Relaxed structures from a DFT study of these cases:
- the reaction O-H* + AlMe3 → O-AlMe2* + CH4 (AlMe3 = trimethylaluminium) on amorphous Al2O3 with 7.2 OH per nm²
- the reaction AlMe3 → AlMe2* + Me* (AlMe3 = trimethylaluminium) on amorphous Al2O3 with 7.2 OH per nm²
- trimethylaluminium adsorbed on amorphous Al2O3 with 7.2 OH per nm²

They can include metastable forms and reference structures, such as a clean host or a free molecule. Learned potentials proposed many of the starting structures, and made any amorphous part.

A slab (Al37C3H23O61), relaxed in r2SCAN+rVV10 with the first 52 atoms held:
124
Lattice="10.3634 0 0 -0.0736 10.699 0 0 0 32.5" pbc="T T F"
H 0.559 4.656 6
H 9.607 0.713 6.198
H 5.632 10.403 6.731
O 0.467 5.129 6.828
O 9.748 10.666 6.761
H 9.216 6.821 7.071
O 5.081 10.394 7.52
H 5.85 3.325 7.611
H 1.074 0.032 7.696
O 8.667 6.339 7.703
O 9.895 2.857 7.856
O 7.309 9.059 7.923
O 7.394 1.112 8.008
O 5.21 2.731 8.013
O 2.407 3.369 8.13
Al 9.449 4.684 8.081
Al 1.776 5.05 8.104
O 2.843 6.349 8.106
Al 8.641 10.293 8.097
O 1.708 0.529 8.281
Al 1.059 2.227 8.485
Al 5.694 1.061 8.626
O 7.882 4.029 8.639
O 9.609 8.793 8.656
Al 8.473 2.212 8.85
Al 5.698 9.097 8.78
Al 8.071 7.672 8.858
O 3.776 9.044 9.201
Al 3.864 3.176 9.336
O 0.419 4.942 9.326
O 9.387 0.712 9.424
Al 3.141 7.388 9.432
O 4.031 1.361 9.509
O 6.329 7.542 9.528
Al 2.936 10.63 9.5
O 5.972 10.427 9.972
Al 6.879 4.149 10.114
O 0.801 2.328 10.245
O 5.134 4.168 10.174
Al 10.305 8.272 10.16
O 1.593 7.613 10.329
O 9.011 7.104 10.36
O 7.605 2.534 10.503
O 2.728 4.054 10.619
Al 0.226 0.58 10.739
O 4.096 6.629 10.674
Al 0.954 4.024 10.782
O 1.936 10.629 10.955
O 7.274 5.504 11.122
Al 5.875 6.843 11.183
O 9.971 9.604 11.252
Al 4.009 4.947 11.604
Al 5.895 10.139 11.647
Al 8.897 5.938 11.706
O 10.036 4.524 11.925
Al 8.036 1.838 12.102
Al 1.983 7.265 12.072
O 9.734 1.306 12.196
O 6.368 8.454 12.184
O 4.38 10.551 12.497
O 6.862 0.616 12.575
O 2.46 5.635 12.561
O 5.231 5.963 12.616
O 0.27 7.427 12.649
Al 2.546 10.382 12.682
O 4.536 3.567 12.78
Al 10.098 9.121 12.907
O 2.752 8.52 13.047
O 2.282 1.452 13.308
O 7.751 3.093 13.354
O 8.628 5.935 13.487
O 0.897 10.23 13.508
Al 0.384 1.214 13.695
Al 3.527 2.539 13.77
Al 6.047 3.341 13.812
Al 9.565 4.373 13.793
Al 7.052 8.432 13.865
Al 5.325 0.211 14.05
O 8.801 8.638 13.979
O 0.04 2.873 14.336
Al 2.215 5.398 14.296
Al 5.153 6.112 14.325
Al 9.885 6.987 14.425
O 5.073 1.903 14.504
O 0.508 5.464 14.521
O 6.584 9.944 14.743
O 2.575 3.701 14.767
O 9.449 0.723 14.936
H 1.655 3.334 14.883
O 6.008 4.67 14.94
O 3.486 6.528 14.855
O 6.445 7.153 14.853
Al 2.838 8.309 14.912
O 3.837 10.012 14.896
O 0.971 8.008 15.12
Al 9.115 2.399 15.597
Al 8.036 10.519 15.606
O 8.705 4.231 15.73
Al 7.377 5.686 15.801
H 3.829 10.057 15.87
O 8.917 6.781 15.991
H 0.826 8.297 16.03
O 7.597 1.508 16.211
H 8.714 7.643 16.416
H 6.822 1.859 16.653
O 3.011 8.586 16.661
O 8.449 9.391 16.858
H 2.001 4.842 16.978
O 10.145 2.626 17.064
H 1.171 6.394 17.146
Al 9.79 4.466 17.314
H 5.47 6.338 17.319
H 3.032 7.838 17.259
C 1.174 5.355 17.478
C 6.449 5.888 17.53
H 7.89 9.298 17.631
H 10.142 2.043 17.823
H 6.245 4.956 18.062
H 6.942 6.551 18.247
H 1.433 5.367 18.544
H 7.92 3.795 19.027
C 8.82 4.415 19.015
H 8.54 5.384 19.432
H 9.525 3.967 19.731

A slab (Al36H14O61), relaxed in r2SCAN+rVV10 with the first 52 atoms held:
111
Lattice="10.3634 0 0 -0.0736 10.699 0 0 0 32.5" pbc="T T F"
H 0.559 4.656 6
H 9.607 0.713 6.198
H 5.632 10.403 6.731
O 0.467 5.129 6.828
O 9.748 10.666 6.761
H 9.216 6.821 7.071
O 5.081 10.394 7.52
H 5.85 3.325 7.611
H 1.074 0.032 7.696
O 8.667 6.339 7.703
O 9.895 2.857 7.856
O 7.309 9.059 7.923
O 7.394 1.112 8.008
O 5.21 2.731 8.013
O 2.407 3.369 8.13
Al 9.449 4.684 8.081
Al 1.776 5.05 8.104
O 2.843 6.349 8.106
Al 8.641 10.293 8.097
O 1.708 0.529 8.281
Al 1.059 2.227 8.485
Al 5.694 1.061 8.626
O 7.882 4.029 8.639
O 9.609 8.793 8.656
Al 8.473 2.212 8.85
Al 5.698 9.097 8.78
Al 8.071 7.672 8.858
O 3.776 9.044 9.201
Al 3.864 3.176 9.336
O 0.419 4.942 9.326
O 9.387 0.712 9.424
Al 3.141 7.388 9.432
O 4.031 1.361 9.509
O 6.329 7.542 9.528
Al 2.936 10.63 9.5
O 5.972 10.427 9.972
Al 6.879 4.149 10.114
O 0.801 2.328 10.245
O 5.134 4.168 10.174
Al 10.305 8.272 10.16
O 1.593 7.613 10.329
O 9.011 7.104 10.36
O 7.605 2.534 10.503
O 2.728 4.054 10.619
Al 0.226 0.58 10.739
O 4.096 6.629 10.674
Al 0.954 4.024 10.782
O 1.936 10.629 10.955
O 7.274 5.504 11.122
Al 5.875 6.843 11.183
O 9.971 9.604 11.252
Al 4.009 4.947 11.604
Al 5.887 10.123 11.643
Al 8.892 5.934 11.701
O 10.054 4.546 11.953
Al 8.015 1.817 12.088
Al 1.987 7.267 12.083
O 9.745 1.33 12.21
O 6.37 8.449 12.192
O 4.387 10.533 12.504
O 6.892 0.552 12.575
O 2.475 5.649 12.568
O 5.234 5.971 12.621
O 0.265 7.421 12.662
Al 2.55 10.395 12.688
O 4.511 3.569 12.772
Al 10.092 9.122 12.897
O 2.732 8.533 13.064
O 7.631 3.124 13.179
O 2.306 1.426 13.324
O 8.61 5.926 13.511
O 0.876 10.224 13.532
Al 0.396 1.204 13.711
Al 3.491 2.587 13.833
Al 6.011 3.332 13.783
Al 9.67 4.358 13.808
Al 7.061 8.505 13.872
Al 5.338 0.23 14.05
O 8.812 8.617 13.96
O 0.3 2.913 14.345
Al 2.265 5.353 14.311
Al 5.128 6.14 14.325
O 5.069 1.91 14.499
O 0.546 5.51 14.533
Al 9.955 7.036 14.459
H 1.247 3.25 14.657
O 2.618 3.735 14.801
O 6.488 7.144 14.806
O 6.618 9.991 14.787
O 9.395 0.92 14.919
O 6.044 4.714 14.918
O 3.49 6.565 14.879
Al 2.844 8.332 14.935
O 3.883 9.983 14.914
Al 7.64 5.626 15.095
O 0.979 8.041 15.173
O 8.654 4.134 15.342
Al 8.043 10.653 15.654
Al 9.173 2.51 15.862
O 8.853 6.738 15.942
H 3.887 10.054 15.885
H 0.835 8.365 16.071
H 8.57 7.584 16.348
O 7.613 1.56 16.365
O 2.998 8.607 16.693
O 8.485 9.417 16.79
H 7.008 1.773 17.075
O 10.12 2.464 17.291
H 3.004 7.861 17.291
H 0.362 3.171 17.506
H 8.988 9.67 17.566

A slab (Al37C2H19O61), relaxed in r2SCAN+rVV10 with the first 52 atoms held:
119
Lattice="10.3634 0 0 -0.0736 10.699 0 0 0 32.5" pbc="T T F"
H 0.559 4.656 6
H 9.607 0.713 6.198
H 5.632 10.403 6.731
O 0.467 5.129 6.828
O 9.748 10.666 6.761
H 9.216 6.821 7.071
O 5.081 10.394 7.52
H 5.85 3.325 7.611
H 1.074 0.032 7.696
O 8.667 6.339 7.703
O 9.895 2.857 7.856
O 7.309 9.059 7.923
O 7.394 1.112 8.008
O 5.21 2.731 8.013
O 2.407 3.369 8.13
Al 9.449 4.684 8.081
Al 1.776 5.05 8.104
O 2.843 6.349 8.106
Al 8.641 10.293 8.097
O 1.708 0.529 8.281
Al 1.059 2.227 8.485
Al 5.694 1.061 8.626
O 7.882 4.029 8.639
O 9.609 8.793 8.656
Al 8.473 2.212 8.85
Al 5.698 9.097 8.78
Al 8.071 7.672 8.858
O 3.776 9.044 9.201
Al 3.864 3.176 9.336
O 0.419 4.942 9.326
O 9.387 0.712 9.424
Al 3.141 7.388 9.432
O 4.031 1.361 9.509
O 6.329 7.542 9.528
Al 2.936 10.63 9.5
O 5.972 10.427 9.972
Al 6.879 4.149 10.114
O 0.801 2.328 10.245
O 5.134 4.168 10.174
Al 10.305 8.272 10.16
O 1.593 7.613 10.329
O 9.011 7.104 10.36
O 7.605 2.534 10.503
O 2.728 4.054 10.619
Al 0.226 0.58 10.739
O 4.096 6.629 10.674
Al 0.954 4.024 10.782
O 1.936 10.629 10.955
O 7.274 5.504 11.122
Al 5.875 6.843 11.183
O 9.971 9.604 11.252
Al 4.009 4.947 11.604
Al 8.888 5.931 11.696
Al 5.935 10.135 11.666
O 10.065 4.556 11.964
Al 8.063 1.798 12.065
Al 1.974 7.266 12.081
O 9.81 1.369 12.206
O 6.35 8.416 12.178
O 7.157 0.396 12.474
O 2.47 5.65 12.572
O 5.223 5.957 12.617
O 4.426 10.525 12.577
O 0.258 7.445 12.68
Al 2.547 10.39 12.684
O 4.512 3.548 12.775
Al 10.065 9.147 12.897
O 2.733 8.53 13.061
O 7.594 3.059 13.176
O 2.315 1.413 13.336
O 8.621 5.943 13.505
O 0.872 10.222 13.545
Al 0.415 1.222 13.714
Al 3.485 2.587 13.834
Al 6 3.28 13.801
Al 9.711 4.385 13.824
Al 7.038 8.508 13.841
O 8.794 8.657 13.988
Al 5.125 0.122 14.238
Al 2.273 5.348 14.312
Al 5.122 6.125 14.318
O 0.326 2.932 14.353
O 5.023 1.861 14.525
O 0.564 5.551 14.55
Al 9.945 7.057 14.468
H 1.253 3.258 14.695
O 2.647 3.747 14.814
O 6.477 7.14 14.788
O 6.537 9.976 14.758
O 9.409 0.942 14.916
O 6.035 4.698 14.91
O 3.48 6.583 14.878
Al 2.816 8.317 14.91
Al 7.629 5.623 15.072
O 3.732 9.942 15.09
O 0.963 8.084 15.225
O 8.643 4.141 15.301
Al 8.01 10.66 15.554
Al 9.109 2.521 15.865
O 8.834 6.74 15.932
H 0.633 8.709 15.884
O 7.527 1.557 16.247
H 8.544 7.583 16.334
H 1.134 0.317 16.646
O 8.541 9.448 16.7
O 3.032 8.438 16.799
H 2.245 1.667 16.884
Al 3.503 10.188 16.895
H 6.9 1.703 16.958
C 2.024 0.64 17.201
O 9.933 2.664 17.352
H 2.624 7.83 17.414
H 0.309 2.103 17.58
H 8.628 9.697 17.621
H 6.02 10.056 17.572
C 5.115 10.533 17.955
H 5.375 0.905 18.094
H 1.747 0.689 18.26
H 4.964 10.135 18.966

A slab (Al37C2H19O61), relaxed in r2SCAN+rVV10 with the first 52 atoms held:
119
Lattice="10.3634 0 0 -0.0736 10.699 0 0 0 32.5" pbc="T T F"
H 0.559 4.656 6
H 9.607 0.713 6.198
H 5.632 10.403 6.731
O 0.467 5.129 6.828
O 9.748 10.666 6.761
H 9.216 6.821 7.071
O 5.081 10.394 7.52
H 5.85 3.325 7.611
H 1.074 0.032 7.696
O 8.667 6.339 7.703
O 9.895 2.857 7.856
O 7.309 9.059 7.923
O 7.394 1.112 8.008
O 5.21 2.731 8.013
O 2.407 3.369 8.13
Al 9.449 4.684 8.081
Al 1.776 5.05 8.104
O 2.843 6.349 8.106
Al 8.641 10.293 8.097
O 1.708 0.529 8.281
Al 1.059 2.227 8.485
Al 5.694 1.061 8.626
O 7.882 4.029 8.639
O 9.609 8.793 8.656
Al 8.473 2.212 8.85
Al 5.698 9.097 8.78
Al 8.071 7.672 8.858
O 3.776 9.044 9.201
Al 3.864 3.176 9.336
O 0.419 4.942 9.326
O 9.387 0.712 9.424
Al 3.141 7.388 9.432
O 4.031 1.361 9.509
O 6.329 7.542 9.528
Al 2.936 10.63 9.5
O 5.972 10.427 9.972
Al 6.879 4.149 10.114
O 0.801 2.328 10.245
O 5.134 4.168 10.174
Al 10.305 8.272 10.16
O 1.593 7.613 10.329
O 9.011 7.104 10.36
O 7.605 2.534 10.503
O 2.728 4.054 10.619
Al 0.226 0.58 10.739
O 4.096 6.629 10.674
Al 0.954 4.024 10.782
O 1.936 10.629 10.955
O 7.274 5.504 11.122
Al 5.875 6.843 11.183
O 9.971 9.604 11.252
Al 4.009 4.947 11.604
Al 8.887 5.931 11.696
Al 5.937 10.135 11.666
O 10.066 4.557 11.964
Al 8.064 1.797 12.064
Al 1.974 7.266 12.081
O 9.811 1.37 12.206
O 6.349 8.415 12.178
O 7.165 0.391 12.471
O 2.47 5.65 12.572
O 5.224 5.956 12.617
O 4.427 10.525 12.58
O 0.259 7.447 12.681
Al 2.548 10.39 12.684
O 4.512 3.547 12.776
Al 10.064 9.148 12.897
O 2.734 8.53 13.061
O 7.592 3.056 13.176
O 2.316 1.412 13.337
O 8.622 5.944 13.505
O 0.872 10.222 13.545
Al 0.417 1.222 13.713
Al 3.485 2.587 13.835
Al 5.999 3.279 13.801
Al 9.713 4.386 13.823
Al 7.037 8.508 13.84
O 8.793 8.659 13.99
Al 5.121 0.121 14.243
Al 2.274 5.348 14.313
Al 5.122 6.125 14.317
O 0.327 2.933 14.351
O 5.022 1.861 14.528
O 0.565 5.552 14.55
Al 9.946 7.058 14.468
H 1.253 3.258 14.696
O 2.648 3.747 14.816
O 6.478 7.14 14.787
O 6.535 9.976 14.758
O 9.412 0.941 14.918
O 6.035 4.697 14.91
O 3.48 6.582 14.878
Al 2.816 8.315 14.911
Al 7.63 5.623 15.07
O 3.728 9.942 15.094
O 0.963 8.084 15.227
O 8.644 4.141 15.299
Al 8.012 10.658 15.55
Al 9.11 2.521 15.863
O 8.834 6.74 15.932
H 0.636 8.703 15.892
O 7.53 1.555 16.246
H 8.544 7.583 16.333
H 1.129 0.311 16.66
O 8.539 9.447 16.699
O 3.034 8.433 16.799
H 2.239 1.661 16.906
H 6.888 1.707 16.94
Al 3.5 10.183 16.901
C 2.019 0.631 17.215
O 9.939 2.675 17.347
H 2.644 7.815 17.416
H 0.293 2.091 17.59
H 8.601 9.691 17.624
H 6.018 10.051 17.579
C 5.113 10.535 17.956
H 5.374 0.909 18.073
H 1.744 0.672 18.275
H 4.965 10.158 18.974

A slab (Al37C3H23O61), relaxed in r2SCAN+rVV10 with the first 52 atoms held:
124
Lattice="10.3634 0 0 -0.0736 10.699 0 0 0 32.5" pbc="T T F"
H 0.559 4.656 6
H 9.607 0.713 6.199
H 5.632 10.403 6.731
O 0.467 5.129 6.829
O 9.748 10.666 6.761
H 9.216 6.821 7.071
O 5.081 10.394 7.52
H 5.85 3.325 7.611
H 1.074 0.032 7.696
O 8.667 6.339 7.703
O 9.895 2.857 7.856
O 7.309 9.059 7.923
O 7.394 1.112 8.008
O 5.21 2.731 8.013
O 2.407 3.369 8.13
Al 9.449 4.684 8.081
Al 1.776 5.05 8.104
O 2.843 6.349 8.106
Al 8.641 10.293 8.097
O 1.708 0.529 8.281
Al 1.059 2.227 8.485
Al 5.694 1.061 8.626
O 7.882 4.029 8.639
O 9.609 8.793 8.656
Al 8.473 2.212 8.85
Al 5.698 9.097 8.78
Al 8.071 7.672 8.858
O 3.776 9.044 9.201
Al 3.864 3.176 9.336
O 0.419 4.942 9.326
O 9.387 0.712 9.424
Al 3.141 7.388 9.432
O 4.031 1.361 9.509
O 6.329 7.542 9.528
Al 2.936 10.63 9.5
O 5.972 10.427 9.972
Al 6.879 4.149 10.114
O 0.801 2.328 10.245
O 5.134 4.168 10.174
Al 10.305 8.272 10.16
O 1.593 7.613 10.329
O 9.011 7.104 10.36
O 7.605 2.534 10.503
O 2.728 4.054 10.619
Al 0.226 0.58 10.739
O 4.096 6.629 10.674
Al 0.954 4.024 10.781
O 1.936 10.629 10.955
O 7.274 5.504 11.122
Al 5.875 6.843 11.183
O 9.971 9.604 11.252
Al 4.009 4.947 11.604
Al 5.889 10.119 11.637
Al 8.893 5.932 11.705
O 10.067 4.557 11.96
Al 8.007 1.813 12.089
Al 1.989 7.28 12.078
O 9.726 1.309 12.209
O 6.367 8.446 12.186
O 4.388 10.549 12.472
O 6.886 0.546 12.578
O 2.465 5.65 12.558
O 5.236 5.967 12.617
O 0.28 7.439 12.681
Al 2.558 10.399 12.71
O 4.478 3.604 12.814
Al 10.098 9.144 12.903
O 2.755 8.522 13.063
O 7.606 3.103 13.195
O 2.278 1.467 13.275
O 8.623 5.935 13.513
O 0.891 10.24 13.53
Al 0.38 1.225 13.717
Al 3.492 2.549 13.806
Al 6.002 3.347 13.801
Al 9.698 4.365 13.83
Al 7.061 8.515 13.864
Al 5.328 0.235 14.029
O 8.811 8.631 13.957
Al 2.25 5.409 14.289
Al 5.133 6.151 14.319
O 0.168 2.882 14.369
O 5.056 1.916 14.491
Al 9.953 7.063 14.472
O 0.552 5.529 14.564
O 2.577 3.732 14.804
O 6.49 7.152 14.792
O 6.577 9.984 14.778
O 3.753 10.089 14.827
H 1.643 3.351 14.895
O 6.032 4.726 14.928
O 3.493 6.55 14.869
Al 2.858 8.358 14.941
O 9.432 0.816 14.982
Al 7.64 5.652 15.098
O 0.992 8.062 15.191
O 8.629 4.174 15.364
Al 9.17 2.503 15.694
H 3.574 10.424 15.727
Al 8.007 10.621 15.681
O 8.847 6.769 15.943
H 1.936 0.808 16.075
H 0.844 8.378 16.092
O 7.609 1.583 16.289
H 8.552 7.62 16.346
H 3.087 2.005 16.728
O 3.111 8.581 16.669
O 8.353 9.352 16.803
H 6.92 1.874 16.888
C 2.399 1.197 16.994
O 10.09 2.697 17.226
H 3.06 7.834 17.264
H 2.975 0.372 17.431
H 10.097 3.62 17.501
H 8.824 9.56 17.617
Al 0.974 1.732 18.283
H 0.172 9.944 18.365
C 0.004 0.135 18.96
H 9.278 0.266 18.988
H 1.888 4.022 19.114
C 1.483 3.12 19.59
H 0.226 10.593 19.986
H 0.649 3.444 20.223
H 2.262 2.768 20.274

A slab (Al36H14O61), relaxed in r2SCAN+rVV10 with the first 52 atoms held:
111
Lattice="10.3634 0 0 -0.0736 10.699 0 0 0 32.5" pbc="T T F"
H 0.559 4.656 6
H 9.607 0.713 6.199
H 5.632 10.403 6.731
O 0.467 5.129 6.829
O 9.748 10.666 6.761
H 9.216 6.821 7.071
O 5.081 10.394 7.52
H 5.85 3.325 7.611
H 1.074 0.032 7.696
O 8.667 6.339 7.703
O 9.895 2.857 7.856
O 7.309 9.059 7.923
O 7.394 1.112 8.008
O 5.21 2.731 8.013
O 2.407 3.369 8.13
Al 9.449 4.684 8.081
Al 1.776 5.05 8.104
O 2.843 6.349 8.106
Al 8.641 10.293 8.097
O 1.708 0.529 8.281
Al 1.059 2.227 8.485
Al 5.694 1.061 8.626
O 7.882 4.029 8.639
O 9.609 8.793 8.656
Al 8.473 2.212 8.85
Al 5.698 9.097 8.78
Al 8.071 7.672 8.858
O 3.776 9.044 9.201
Al 3.864 3.176 9.336
O 0.419 4.942 9.326
O 9.387 0.712 9.424
Al 3.141 7.388 9.432
O 4.031 1.361 9.509
O 6.329 7.542 9.528
Al 2.936 10.63 9.5
O 5.972 10.427 9.972
Al 6.879 4.149 10.114
O 0.801 2.328 10.245
O 5.134 4.168 10.174
Al 10.305 8.272 10.16
O 1.593 7.613 10.329
O 9.011 7.104 10.36
O 7.605 2.534 10.503
O 2.728 4.054 10.619
Al 0.226 0.58 10.739
O 4.096 6.629 10.674
Al 0.954 4.024 10.781
O 1.936 10.629 10.955
O 7.274 5.504 11.122
Al 5.875 6.843 11.183
O 9.971 9.604 11.252
Al 4.009 4.947 11.604
Al 5.878 10.121 11.641
Al 8.893 5.928 11.705
O 10.069 4.555 11.958
Al 8.005 1.817 12.093
Al 1.992 7.278 12.08
O 9.726 1.315 12.201
O 6.366 8.452 12.194
O 4.379 10.545 12.5
O 6.869 0.554 12.584
O 2.478 5.652 12.566
O 5.236 5.974 12.619
O 0.283 7.435 12.672
Al 2.546 10.401 12.686
O 4.491 3.604 12.811
Al 10.099 9.139 12.902
O 2.749 8.532 13.067
O 7.603 3.12 13.177
O 2.298 1.443 13.297
O 8.628 5.93 13.514
O 0.889 10.241 13.525
Al 0.371 1.227 13.716
Al 3.504 2.549 13.797
Al 6.012 3.341 13.812
Al 9.705 4.349 13.834
Al 7.072 8.514 13.872
Al 5.359 0.234 14.038
O 8.821 8.613 13.955
Al 2.26 5.395 14.297
Al 5.145 6.152 14.322
O 0.222 2.89 14.362
O 5.056 1.912 14.497
Al 9.957 7.052 14.458
O 0.561 5.527 14.555
H 1.614 3.337 14.83
O 2.577 3.714 14.803
O 6.5 7.151 14.803
O 6.617 9.988 14.791
O 9.411 0.844 14.933
O 6.039 4.726 14.934
O 3.501 6.551 14.883
Al 2.855 8.345 14.935
O 3.885 9.999 14.906
Al 7.656 5.632 15.102
O 0.994 8.054 15.178
O 8.651 4.158 15.356
Al 8.026 10.663 15.684
Al 9.243 2.509 15.779
O 8.861 6.762 15.945
H 3.906 10.068 15.878
H 0.854 8.352 16.085
O 7.601 1.603 16.292
H 8.565 7.606 16.346
O 3.041 8.598 16.69
O 8.415 9.419 16.833
H 7.051 1.851 17.034
O 10.14 2.428 17.251
H 3.086 7.852 17.285
H 0.124 3.225 17.647
H 8.953 9.653 17.591
